Relaxed surfaces of ZrZn3Ni2 (Imm2)

Miller indices refer to the conventional cell with roughly a = 4.9 Å, b = 4.9 Å, c = 6.9 Å. A slab's termination, or an adsorbate's site, needn't be the most stable one. Unless it was free, the lattice is the bulk crystal's, which may come from another functional.

A (011) slab (6 Ni, 9 Zn and 3 Zr atoms), relaxed in RPBE with the first 9 atoms held:
18
Lattice="4.9625 0 0 -2.334 4.3793 0 0 0 25.599" pbc="T T F"
Zn 1.431 2.119 5.924
Ni -1.028 2.156 6.466
Ni 0.243 4.273 6.466
Zr -2.277 4.345 7.659
Zn 2.463 1.5 8.287
Zn 0.097 2.92 8.794
Ni 1.299 0.703 10.291
Zn 3.769 0.716 10.296
Ni 2.619 2.902 10.291
Zr 0.238 2.836 11.749
Zn -2.263 4.337 12.329
Zn 2.624 1.403 12.8
Ni 0.164 1.416 14.301
Ni 1.455 3.569 14.301
Zn -0.994 3.575 14.372
Zr 2.657 1.384 15.75
Zn 0.234 2.838 16.607
Zn -2.213 4.307 16.59

A (011) slab with H added as an adsorbate (1 H, 18 Ni, 27 Zn and 9 Zr atoms), relaxed in RPBE with the first 27 atoms held:
55
Lattice="-7.2965 4.3793 0 -0.2944 -8.7586 0 0 0 25.599" pbc="T T F"
Zn -2.513 -4.449 6.51
Zn -7.363 -1.538 6.494
Zn -2.4 -1.538 6.494
Zn -4.847 -0.07 6.51
Zn -4.734 2.841 6.494
Zn -7.181 4.31 6.51
Zr -4.939 -2.992 7.347
Zr -7.273 1.387 7.347
Zr -2.311 1.387 7.347
Zn -1.294 -5.18 8.73
Zn -3.628 -0.801 8.73
Zn -5.962 3.579 8.73
Ni -3.807 -5.186 8.799
Ni -7.433 -2.96 8.799
Ni -2.47 -2.96 8.799
Ni -6.141 -0.807 8.799
Ni -1.178 -0.807 8.799
Ni -4.804 1.419 8.799
Zn -4.97 -2.974 10.291
Zn -7.304 1.405 10.291
Zn -2.342 1.405 10.291
Zn -2.565 -4.418 10.775
Zn -4.899 -0.038 10.775
Zn -7.233 4.341 10.775
Zr -7.361 -1.539 11.351
Zr -2.399 -1.539 11.351
Zr -4.733 2.841 11.351
Ni -2.628 -5.864 12.781
Ni -6.281 -3.677 12.797
Ni -1.318 -3.681 12.781
Ni -4.967 -1.486 12.797
Zn -6.153 0.717 12.813
Ni -3.663 0.699 12.802
Zn -1.192 0.714 12.813
Ni -7.302 2.905 12.802
Zn -3.799 -3.676 12.859
Zn -5.152 -5.805 14.308
Zn -0.198 -5.838 14.297
Zn -2.557 -1.482 14.309
Zn -2.801 -7.232 14.798
Zn -5.128 -2.879 14.829
Zn -0.192 -2.886 14.798
Zr -4.911 -0.016 15.411
Zr -7.258 4.341 15.412
Zr -2.55 -4.426 15.533
Ni -1.321 -6.632 16.637
Ni -7.321 -0.094 16.637
Ni -2.404 -0.105 16.599
Ni -6.001 2.171 16.598
Ni -4.98 -4.506 16.679
Ni -3.623 -2.244 16.68
Zn -6.168 -2.255 17.135
Zn -1.155 -2.2 17.181
Zn -3.564 2.054 17.183
H -3.601 -3.796 17.366

A (011) slab with H added as an adsorbate (1 H, 18 Ni, 27 Zn and 9 Zr atoms), relaxed in RPBE with the first 27 atoms held:
55
Lattice="-7.2965 4.3793 0 -0.2944 -8.7586 0 0 0 25.599" pbc="T T F"
Zn -2.513 -4.449 6.51
Zn -7.363 -1.538 6.494
Zn -2.4 -1.538 6.494
Zn -4.847 -0.07 6.51
Zn -4.734 2.841 6.494
Zn -7.181 4.31 6.51
Zr -4.939 -2.992 7.347
Zr -7.273 1.387 7.347
Zr -2.311 1.387 7.347
Zn -1.294 -5.18 8.73
Zn -3.628 -0.801 8.73
Zn -5.962 3.579 8.73
Ni -3.807 -5.186 8.799
Ni -7.433 -2.96 8.799
Ni -2.47 -2.96 8.799
Ni -6.141 -0.807 8.799
Ni -1.178 -0.807 8.799
Ni -4.804 1.419 8.799
Zn -4.97 -2.974 10.291
Zn -7.304 1.405 10.291
Zn -2.342 1.405 10.291
Zn -2.565 -4.418 10.775
Zn -4.899 -0.038 10.775
Zn -7.233 4.341 10.775
Zr -7.361 -1.539 11.351
Zr -2.399 -1.539 11.351
Zr -4.733 2.841 11.351
Zn -1.485 -8.042 12.815
Ni -2.641 -5.856 12.794
Ni -6.284 -3.677 12.791
Zn -3.812 -3.669 12.839
Ni -1.331 -3.674 12.794
Ni -4.968 -1.483 12.791
Zn -6.155 0.714 12.815
Ni -3.659 0.703 12.807
Ni -7.304 2.898 12.807
Zn -5.144 -5.838 14.296
Zn -0.214 -5.829 14.331
Zn -2.524 -1.474 14.296
Zn -2.769 -7.225 14.812
Zn -5.141 -2.871 14.813
Zn -0.183 -2.916 14.812
Zr -4.89 -0.011 15.406
Zr -7.252 4.321 15.406
Zr -2.594 -4.4 15.568
Ni -5.06 -4.497 16.633
Ni -3.668 -2.178 16.633
Ni -2.372 -0.101 16.607
Ni -5.989 2.141 16.607
Ni -1.369 -6.6 16.696
Ni -7.373 -0.067 16.696
Zn -6.178 -2.249 17.122
Zn -1.169 -2.192 17.201
Zn -3.578 2.063 17.201
H -1.518 -5.046 17.367

A (011) slab with H added as an adsorbate (1 H, 18 Ni, 27 Zn and 9 Zr atoms), relaxed in RPBE with the first 27 atoms held:
55
Lattice="-7.2965 4.3793 0 -0.2944 -8.7586 0 0 0 25.599" pbc="T T F"
Zn -2.513 -4.449 6.51
Zn -7.363 -1.538 6.494
Zn -2.4 -1.538 6.494
Zn -4.847 -0.07 6.51
Zn -4.734 2.841 6.494
Zn -7.181 4.31 6.51
Zr -4.939 -2.992 7.347
Zr -7.273 1.387 7.347
Zr -2.311 1.387 7.347
Zn -1.294 -5.18 8.73
Zn -3.628 -0.801 8.73
Zn -5.962 3.579 8.73
Ni -3.807 -5.186 8.799
Ni -7.433 -2.96 8.799
Ni -2.47 -2.96 8.799
Ni -6.141 -0.807 8.799
Ni -1.178 -0.807 8.799
Ni -4.804 1.419 8.799
Zn -4.97 -2.974 10.291
Zn -7.304 1.405 10.291
Zn -2.342 1.405 10.291
Zn -2.565 -4.418 10.775
Zn -4.899 -0.038 10.775
Zn -7.233 4.341 10.775
Zr -7.361 -1.539 11.351
Zr -2.399 -1.539 11.351
Zr -4.733 2.841 11.351
Ni -2.632 -5.865 12.801
Ni -6.276 -3.672 12.759
Zn -3.812 -3.665 12.822
Ni -1.328 -3.674 12.806
Ni -4.967 -1.474 12.795
Zn -6.156 0.716 12.817
Ni -3.653 0.702 12.79
Ni -7.289 2.904 12.797
Zn -1.467 -8.053 12.853
Zn -0.218 -5.851 14.309
Zn -5.166 -5.831 14.303
Zn -2.53 -1.447 14.31
Zn -5.171 -2.888 14.789
Zn -0.173 -2.857 14.809
Zn -2.506 1.497 14.823
Zr -2.564 -4.404 15.44
Zr -4.918 -0.03 15.416
Zr -7.244 4.326 15.53
Ni -5.014 -4.493 16.623
Ni -3.699 -2.248 16.598
Ni -7.36 -0.087 16.638
Ni -2.375 -0.124 16.649
Ni -1.343 -6.57 16.663
Ni -5.982 2.097 16.651
Zn -1.265 -2.321 17.192
Zn -6.157 -2.224 17.15
Zn -3.543 2.104 17.153
H -0.95 -0.349 17.432

A (011) slab with CO added as an adsorbate (1 C, 18 Ni, 1 O, 27 Zn and 9 Zr atoms), relaxed in RPBE with the first 27 atoms held:
56
Lattice="-7.2965 4.3793 0 -0.2944 -8.7586 0 0 0 25.599" pbc="T T F"
Zn -2.513 -4.449 6.51
Zn -7.363 -1.538 6.494
Zn -2.4 -1.538 6.494
Zn -4.847 -0.07 6.51
Zn -4.734 2.841 6.494
Zn -7.181 4.31 6.51
Zr -4.939 -2.992 7.347
Zr -7.273 1.387 7.347
Zr -2.311 1.387 7.347
Zn -1.294 -5.18 8.73
Zn -3.628 -0.801 8.73
Zn -5.962 3.579 8.73
Ni -3.807 -5.186 8.799
Ni -7.433 -2.96 8.799
Ni -2.47 -2.96 8.799
Ni -6.141 -0.807 8.799
Ni -1.178 -0.807 8.799
Ni -4.804 1.419 8.799
Zn -4.97 -2.974 10.291
Zn -7.304 1.405 10.291
Zn -2.342 1.405 10.291
Zn -2.565 -4.418 10.775
Zn -4.899 -0.038 10.775
Zn -7.233 4.341 10.775
Zr -7.361 -1.539 11.351
Zr -2.399 -1.539 11.351
Zr -4.733 2.841 11.351
Ni -2.637 -5.857 12.79
Ni -6.289 -3.669 12.807
Ni -1.328 -3.677 12.79
Ni -4.977 -1.483 12.807
Zn -6.163 0.721 12.805
Ni -3.672 0.705 12.796
Zn -1.201 0.72 12.805
Ni -7.312 2.909 12.796
Zn -3.805 -3.673 12.865
Zn -5.156 -5.798 14.309
Zn -7.489 -1.462 14.294
Zn -2.565 -1.482 14.309
Zn -2.815 -7.24 14.795
Zn -0.191 -2.87 14.795
Zn -5.108 -2.892 14.852
Zr -4.926 -0.009 15.397
Zr -7.272 4.35 15.396
Zr -2.528 -4.44 15.544
Ni -1.347 -6.632 16.631
Ni -7.335 -0.072 16.631
Ni -2.43 -0.132 16.585
Ni -5.989 2.207 16.585
Ni -4.935 -4.478 16.794
Ni -3.627 -2.297 16.794
Zn -6.222 -2.223 17.107
Zn -1.137 -2.184 17.191
Zn -3.57 2.03 17.191
C -3.908 -3.611 18.158
O -3.756 -3.702 19.329

A (011) slab with CO added as an adsorbate (1 C, 18 Ni, 1 O, 27 Zn and 9 Zr atoms), relaxed in RPBE with the first 27 atoms held:
56
Lattice="-7.2965 4.3793 0 -0.2944 -8.7586 0 0 0 25.599" pbc="T T F"
Zn -2.513 -4.449 6.51
Zn -7.363 -1.538 6.494
Zn -2.4 -1.538 6.494
Zn -4.847 -0.07 6.51
Zn -4.734 2.841 6.494
Zn -7.181 4.31 6.51
Zr -4.939 -2.992 7.347
Zr -7.273 1.387 7.347
Zr -2.311 1.387 7.347
Zn -1.294 -5.18 8.73
Zn -3.628 -0.801 8.73
Zn -5.962 3.579 8.73
Ni -3.807 -5.186 8.799
Ni -7.433 -2.96 8.799
Ni -2.47 -2.96 8.799
Ni -6.141 -0.807 8.799
Ni -1.178 -0.807 8.799
Ni -4.804 1.419 8.799
Zn -4.97 -2.974 10.291
Zn -7.304 1.405 10.291
Zn -2.342 1.405 10.291
Zn -2.565 -4.418 10.775
Zn -4.899 -0.038 10.775
Zn -7.233 4.341 10.775
Zr -7.361 -1.539 11.351
Zr -2.399 -1.539 11.351
Zr -4.733 2.841 11.351
Ni -2.644 -5.855 12.83
Ni -6.296 -3.67 12.83
Zn -3.825 -3.657 12.813
Ni -1.326 -3.676 12.784
Ni -4.983 -1.47 12.805
Zn -6.154 0.715 12.829
Ni -3.675 0.71 12.805
Zn -1.201 0.716 12.813
Ni -7.304 2.9 12.784
Zn -7.472 -1.472 14.29
Zn -2.546 -1.452 14.343
Zn -4.844 2.908 14.29
Zn -0.19 -2.864 14.799
Zn -5.07 -2.834 14.828
Zn -2.513 1.428 14.828
Zr -2.572 -4.459 15.395
Zr -7.496 -4.392 15.395
Zr -4.956 -0.004 15.506
Ni -1.327 -6.63 16.611
Ni -4.992 -4.47 16.611
Ni -7.381 -0.134 16.605
Ni -5.981 2.197 16.605
Ni -3.709 -2.173 16.781
Ni -2.456 -0.084 16.781
Zn -1.165 -2.279 17.117
Zn -3.8 -6.562 17.196
Zn -6.216 -2.319 17.194
C -3.315 -0.987 18.225
O -3.453 -0.908 19.396
